Relaxed surfaces of CaHf15N8C8 (Pm)

Miller indices refer to the conventional cell with roughly a = 6.4 Å, b = 9.1 Å, c = 6.4 Å, beta = 90.0°. A slab's termination, or an adsorbate's site, needn't be the most stable one. Unless it was free, the lattice is the bulk crystal's, which may come from another functional.

A (010) slab (8 C, 1 Ca, 15 Hf and 8 N atoms), relaxed in RPBE with the first 16 atoms held:
32
Lattice="6.5751 0 0 0.005 6.5716 0 0 0 22.0197" pbc="T T F"
C 3.278 0.007 6.229
N 0.004 0.008 6.312
N 0.007 3.277 6.308
C 3.28 3.28 6.263
Hf 1.671 1.642 6.424
Hf 4.914 1.641 6.403
Hf 1.66 4.93 6.403
Hf 4.906 4.93 6.401
N 1.618 1.649 8.614
C 4.951 1.649 8.614
Hf 3.296 3.293 8.614
Hf 6.567 3.296 8.614
C 1.628 4.924 8.614
C 4.953 4.923 8.614
Hf 3.295 6.569 8.614
Hf 6.567 6.561 8.614
Hf 1.65 1.613 10.928
Hf 4.923 1.615 10.904
C 3.29 3.289 10.937
Hf 1.656 4.959 10.903
Hf 4.924 4.958 10.904
N 6.576 6.571 10.897
C 3.284 0.004 10.961
N 0.005 3.284 10.988
Hf 3.271 0.028 13.121
Hf 0.032 3.271 13.099
Hf 3.296 3.294 13.118
N 4.872 1.716 13.216
N 1.695 4.853 13.217
N 4.873 4.854 13.239
C 1.696 1.711 13.253
Ca 6.556 6.552 13.52

A (010) slab (8 C, 1 Ca, 15 Hf and 8 N atoms), relaxed in RPBE with the first 16 atoms held:
32
Lattice="6.5751 0 0 0.005 6.5716 0 0 0 22.0197" pbc="T T F"
Ca 6.558 6.553 6.025
C 1.698 1.714 6.264
N 4.876 1.719 6.301
N 1.696 4.854 6.3
N 4.875 4.852 6.281
Hf 3.274 0.027 6.398
Hf 0.031 3.273 6.426
Hf 3.298 3.295 6.383
C 3.288 0.001 8.56
Hf 1.675 1.64 8.571
Hf 4.91 1.635 8.61
N 0.003 3.287 8.552
C 3.291 3.287 8.577
Hf 1.671 4.938 8.61
Hf 4.905 4.933 8.605
N 0 0.001 8.656
C 4.947 1.644 10.936
Hf 3.301 3.298 10.881
Hf 6.561 3.301 10.882
C 1.631 4.927 10.936
C 4.947 4.927 10.931
Hf 3.301 6.561 10.872
Hf 6.561 6.554 10.881
N 1.629 1.644 10.955
Hf 1.673 1.641 13.104
Hf 4.917 1.64 13.123
Hf 1.66 4.93 13.123
Hf 4.906 4.93 13.128
N 0.004 0.006 13.208
N 0.007 3.278 13.213
C 3.28 0.005 13.288
C 3.282 3.28 13.254
